Relaxed structures from a DFT study of the aqueous cleavage of the Si-N bond of Si(NH2)2F-NHSiH3 (a cluster model of silicon nitride) by H3PO4; 3 further explicit waters

They can include metastable forms and fragments. Learned potentials proposed many of the starting structures.

The reactants' complex (1 F, 17 H, 3 N, 7 O, 1 P and 2 Si atoms, singlet), relaxed in B3LYP-D4 in a continuum of water:
31
pbc="F F F"
N -2.509 1.767 -3.01
Si -1.324 0.836 -2.286
N -1.361 -0.94 -2.704
F 0.069 1.206 -3.008
N -1.339 0.912 -0.613
Si -1.799 2.2 0.467
O 2.108 -2.747 0.376
P 1.184 -1.638 -0.298
O -0.01 -1.336 0.582
O 0.876 -2.105 -1.694
O 2.089 -0.327 -0.42
O 0.549 -0.457 3.023
O 1.827 1.443 1.538
O 2.599 -2.276 2.94
H -3.45 1.844 -2.631
H -2.451 2.08 -3.977
H -1.381 -1.102 -3.719
H -0.498 -1.451 -2.33
H -0.909 0.103 -0.123
H -0.901 3.377 0.354
H -1.727 1.658 1.842
H -3.181 2.654 0.174
H 2.329 -2.573 1.343
H 0.21 -0.81 2.153
H -2.186 -1.418 -2.317
H 1.372 0.902 2.227
H -0.209 -0.405 3.624
H 2.676 1.698 1.931
H 2.007 0.333 0.334
H 1.9 -1.607 3.14
H 3.441 -1.817 3.081

The products' complex (1 F, 17 H, 3 N, 7 O, 1 P and 2 Si atoms, singlet), relaxed in B3LYP-D4 in a continuum of water:
31
pbc="F F F"
N 0.703 1.428 0.505
Si 0.788 0.165 -0.948
N 1.041 -1.179 -2.307
F 2.09 -0.483 -0.19
N 0.642 -2.064 2.331
Si 0.579 -3.592 1.472
O -1.377 -0.352 1.803
P -1.981 -0.526 0.336
O -2.811 0.694 0.045
O -2.618 -1.866 0.16
O -0.673 -0.506 -0.604
O 0.205 3.866 -1.714
O -1.711 3.105 0.073
O 0.967 1.314 -2.092
H 1.561 1.986 0.566
H -0.084 2.097 0.426
H 0.987 -2.128 -1.921
H 0.325 -1.117 -3.037
H 1.447 -1.479 2.09
H -0.666 -4.281 1.882
H 0.56 -3.3 0.022
H 1.737 -4.478 1.764
H 0.589 0.964 1.412
H -0.657 -1.037 2.034
H 1.948 -1.099 -2.777
H -0.571 3.714 -1.124
H -0.163 4.219 -2.539
H 0.631 -2.156 3.351
H -2.046 3.596 0.838
H -2.185 2.225 0.073
H 0.74 2.27 -1.929

An intermediate (1 F, 17 H, 3 N, 7 O, 1 P and 2 Si atoms, singlet), relaxed in B3LYP-D4 in a continuum of water:
31
pbc="F F F"
N -0.776 -1.814 0.467
Si -0.476 0.086 0.722
N -0.304 2.006 0.765
F -1.951 0.307 0.038
N -0.289 -0.048 2.417
Si -0.31 -1.377 3.539
O 0.824 -0.044 -0.298
P 1.485 0.522 -1.642
O 0.419 1.59 -2.172
O 2.73 1.273 -1.276
O 1.601 -0.632 -2.598
O 2.538 2.565 1.114
O -0.741 -1.971 -2.444
O -1.743 0.464 -3.213
H -0.867 -1.987 -0.554
H 0.005 -2.406 0.77
H -0.438 2.395 -0.175
H 0.648 2.298 1.06
H -0.118 0.836 2.898
H -1.622 -2.074 3.537
H 0.723 -2.39 3.201
H -0.043 -0.82 4.884
H -1.629 -2.184 0.901
H -0.397 1.19 -2.603
H 0.179 -1.612 -2.57
H 2.683 2.09 0.255
H -1.522 -0.482 -3.031
H -0.793 -2.782 -2.972
H -0.985 2.466 1.377
H -1.782 0.536 -4.179
H 2.952 2.001 1.784

An intermediate (1 F, 17 H, 3 N, 7 O, 1 P and 2 Si atoms, singlet), relaxed in B3LYP-D4 in a continuum of water:
31
pbc="F F F"
N 2.071 -0.444 0.723
Si 0.116 -0.615 0.772
N 0.128 0.507 2.339
F 0.331 -1.973 1.766
N 0.288 -1.764 -0.793
Si -1.251 -2.163 -1.653
O -1.173 2.813 -0.952
P 0.255 2.258 -0.473
O 0.63 2.854 0.862
O 1.219 2.477 -1.612
O -0.009 0.716 -0.305
O -3.044 1.479 0.41
O 2.22 0.01 -2.189
O -1.605 -0.778 0.795
H 2.544 -1.268 1.108
H 2.404 -0.319 -0.247
H 0.807 0.224 3.052
H -0.789 0.504 2.793
H 0.762 -2.637 -0.528
H -0.838 -2.895 -2.875
H -2.058 -3.054 -0.801
H -1.934 -0.916 -2.032
H 2.43 0.362 1.245
H 0.929 -1.302 -1.463
H 2.983 0.045 -2.784
H -3.238 1.858 1.281
H -1.922 2.401 -0.428
H 1.908 0.946 -2.08
H 0.333 1.49 2.066
H -1.941 -1.449 1.405
H -2.556 0.633 0.596

An intermediate (1 F, 17 H, 3 N, 7 O, 1 P and 2 Si atoms, singlet), relaxed in B3LYP-D4 in a continuum of water:
31
pbc="F F F"
N -1.641 -1.22 0.307
Si -1.003 0.602 0.441
N -0.472 2.442 0.167
F -2.608 1.117 0.596
N -0.706 0.56 2.177
Si 0.748 0.138 2.977
O 0.599 0.058 0.077
P 1.824 0.249 -0.887
O 3.102 -0.005 0.066
O 1.866 -0.902 -1.868
O 1.841 1.646 -1.435
O 0.503 -3.039 -0.71
O -0.464 -1.017 -3.173
O -1.377 0.691 -1.477
H -2.435 -1.331 -0.331
H -0.902 -1.873 -0.012
H 0.359 2.485 -0.448
H -0.22 2.88 1.057
H -1.493 0.806 2.775
H 1.202 -1.257 2.72
H 1.897 1.021 2.63
H 0.517 0.268 4.442
H -1.952 -1.55 1.225
H 3.226 0.681 0.744
H 0.468 -1.024 -2.822
H 1.064 -2.335 -1.112
H -1.054 0.002 -2.161
H -0.409 -0.626 -4.058
H -1.204 3.018 -0.257
H -2.305 0.892 -1.678
H 1.027 -3.378 0.03

An intermediate (1 F, 17 H, 3 N, 7 O, 1 P and 2 Si atoms, singlet), relaxed in B3LYP-D4 in a continuum of water:
31
pbc="F F F"
N 0.898 0.227 2.008
Si 0.682 -0.66 0.522
N -1.171 -1.053 1.059
F 2.251 -0.244 -0.008
N 0.978 -2.332 0.227
Si 2.421 -3.017 -0.439
O -0.046 0.238 -0.734
P 0.292 1.313 -1.812
O 1.043 0.841 -2.993
O 1.067 2.476 -1.076
O -1.126 1.869 -2.229
O -2.423 -1.731 -1.533
O -2.4 2.514 -0.026
O 0.011 2.758 1.314
H 1.863 0.385 2.294
H 0.349 -0.04 2.825
H -1.698 -1.446 0.261
H -1.248 -1.712 1.84
H 0.238 -3.004 0.422
H 2.193 -4.484 -0.535
H 2.734 -2.512 -1.8
H 3.621 -2.796 0.409
H -2.113 -2.556 -1.937
H -1.671 -0.204 1.339
H 0.703 2.709 -0.164
H -1.625 2.68 0.563
H -1.866 -1.044 -1.932
H -1.691 2.149 -1.436
H -2.889 3.351 -0.05
H 0.295 3.447 1.933
H 0.329 1.878 1.685
